Relaxed structures: Pm-3m YbPd(111) on P63mc CdSe(10-10)

3 cells of YbPd(111) on 2 of CdSe(10-10), with [11-2] along [1-21-3]; the film is strained by +4.3% and −2.0% in the plane and −0.8% along its normal. The learned potential PET-MAD placed the film on the substrate, for up to three pairs of terminations. DFT then relaxed up to 6 Å on each side of the interface, with the rest of the substrate held and the rest of the film rigid, and the same atoms of each slab alone.

The strained slab of Pm-3m YbPd(111) alone (18 Pd and 18 Yb atoms), relaxed in r2SCAN+rVV10:
36
Lattice="4.3285 7.0487 0 -4.3285 7.0487 0 0 0 24" pbc="T T F"
Pd 0.611 3.703 6.635
Pd 0.581 12.406 6.639
Pd 1.064 8.025 6.683
Yb -0.486 1.009 7.026
Yb -0.983 5.945 7.083
Yb -0.966 10.13 7.081
Pd 2.108 5.714 8.063
Pd 2.094 10.373 8.06
Pd -2.315 8.045 8.555
Yb 0.518 3.478 9.307
Yb 0.691 8.042 9.328
Yb 0.517 12.618 9.31
Pd -0.951 5.783 10.233
Pd 3.532 8.047 10.162
Pd -0.95 10.309 10.228
Yb 2.021 5.705 11.254
Yb 2.02 10.389 11.252
Yb -2.357 8.049 11.362
Pd 0.562 3.35 12.286
Pd 0.562 8.049 12.286
Pd 0.562 12.748 12.286
Yb -0.899 5.699 13.245
Yb 3.43 8.049 13.245
Yb -0.899 10.398 13.245
Pd 1.982 5.699 14.376
Pd -2.346 8.049 14.376
Pd 1.982 10.398 14.376
Yb 0.522 3.35 15.301
Yb 0.522 8.049 15.301
Yb 0.522 12.748 15.301
Pd -0.965 5.7 16.225
Pd 3.364 8.05 16.225
Pd -0.965 10.399 16.225
Yb 1.98 5.701 17.456
Yb -2.348 8.051 17.456
Yb 1.981 10.4 17.456

The interface (24 Cd, 18 Pd, 24 Se and 18 Yb atoms), relaxed in r2SCAN+rVV10:
84
Lattice="4.3285 7.0487 0 -4.3285 7.0487 0 0 0 46.08" pbc="T T F"
Se -2.165 4.154 6.625
Se 2.163 4.154 6.625
Cd -2.161 6.536 7.462
Cd 2.167 6.535 7.462
Cd 0 3.524 7.974
Cd 0 10.572 7.974
Se 0.001 0.805 8.093
Se 0.001 7.853 8.093
Se -0.001 4.354 10.527
Se -0.001 11.402 10.527
Cd 0.001 7.003 10.613
Cd 0.001 14.052 10.613
Se -2.164 7.919 11.805
Se 2.164 7.919 11.805
Cd -2.164 10.571 11.805
Cd 2.164 10.571 11.805
Se -2.164 4.394 14.304
Se 2.164 4.394 14.304
Cd -2.164 7.047 14.304
Cd 2.164 7.047 14.304
Se 0 0.87 15.554
Cd 0 3.523 15.554
Se 0 7.919 15.554
Cd 0 10.571 15.554
Se 0 4.394 18.053
Cd 0 7.047 18.053
Se 0 11.443 18.053
Cd 0 14.096 18.053
Se -2.164 7.919 19.302
Se 2.164 7.919 19.302
Cd -2.164 10.571 19.302
Cd 2.164 10.571 19.302
Se -2.164 4.394 21.801
Se 2.164 4.394 21.801
Cd -2.164 7.047 21.801
Cd 2.164 7.047 21.801
Se -0.016 7.999 22.927
Se 0.02 0.898 23.018
Cd 0.001 3.571 23.112
Cd -0.01 10.65 23.125
Cd -0.253 7.017 25.299
Cd -4.049 6.858 25.377
Se 0.114 4.404 25.656
Se 0.18 11.233 25.707
Se 2.158 7.724 26.397
Cd -1.886 3.332 27.132
Se -2.112 7.703 27.117
Cd 2.334 4.94 27.215
Yb -0.309 9.736 28.514
Yb -0.365 0.66 28.614
Yb -0.384 5.645 28.586
Pd -1.669 3.032 29.816
Pd 2.672 5.345 29.846
Pd -1.725 7.715 30.057
Yb 1.136 3.104 30.714
Yb -3.202 5.262 30.741
Yb 1.222 7.705 30.899
Pd -0.223 0.66 31.622
Pd -0.334 10.021 31.649
Pd -0.328 5.386 31.673
Yb -1.679 3.003 32.807
Yb 2.651 5.358 32.816
Yb -1.729 7.711 32.842
Pd 1.179 3.02 33.709
Pd -3.138 5.346 33.723
Pd 1.188 7.706 33.796
Yb -0.251 0.659 34.769
Yb -0.251 5.358 34.769
Yb -0.251 10.057 34.769
Pd -1.677 3.007 35.808
Pd 2.651 5.357 35.808
Pd -1.677 7.706 35.808
Yb 1.162 3.007 36.707
Yb -3.167 5.356 36.707
Yb 1.162 7.706 36.707
Pd -0.343 0.655 37.867
Pd -0.343 5.354 37.867
Pd -0.343 10.053 37.867
Yb 2.433 5.354 39.071
Yb -1.896 7.703 39.071
Yb 2.432 10.053 39.071
Pd 0.829 3 39.364
Pd 0.829 7.699 39.364
Pd 0.83 12.398 39.364

The strained slab of Pm-3m YbPd(111) alone (18 Pd and 18 Yb atoms), relaxed in r2SCAN+rVV10:
36
Lattice="4.3285 7.0487 0 -4.3285 7.0487 0 0 0 24" pbc="T T F"
Yb -0.273 0.645 6.765
Yb -0.276 5.344 6.766
Yb -0.274 10.044 6.765
Pd -1.679 2.994 7.897
Pd 2.65 5.344 7.897
Pd -1.68 7.694 7.897
Yb 1.184 2.996 8.834
Yb -3.144 5.343 8.835
Yb 1.183 7.693 8.834
Pd -0.267 0.645 9.754
Pd -0.267 5.345 9.757
Pd -0.267 10.043 9.756
Yb -1.706 2.993 10.835
Yb 2.623 5.345 10.835
Yb -1.708 7.694 10.835
Pd 1.17 2.996 11.781
Pd -3.158 5.344 11.782
Pd 1.168 7.694 11.781
Yb -0.279 0.645 12.813
Yb -0.279 5.344 12.813
Yb -0.279 10.043 12.813
Pd -1.705 2.994 13.852
Pd 2.623 5.343 13.852
Pd -1.705 7.693 13.852
Yb 1.134 2.993 14.751
Yb -3.195 5.342 14.751
Yb 1.134 7.692 14.751
Pd -0.371 0.641 15.911
Pd -0.371 5.34 15.911
Pd -0.371 10.04 15.911
Yb 2.404 5.34 17.115
Yb -1.924 7.69 17.115
Yb 2.405 10.039 17.115
Pd 0.801 2.986 17.408
Pd 0.801 7.685 17.408
Pd 0.802 12.384 17.408
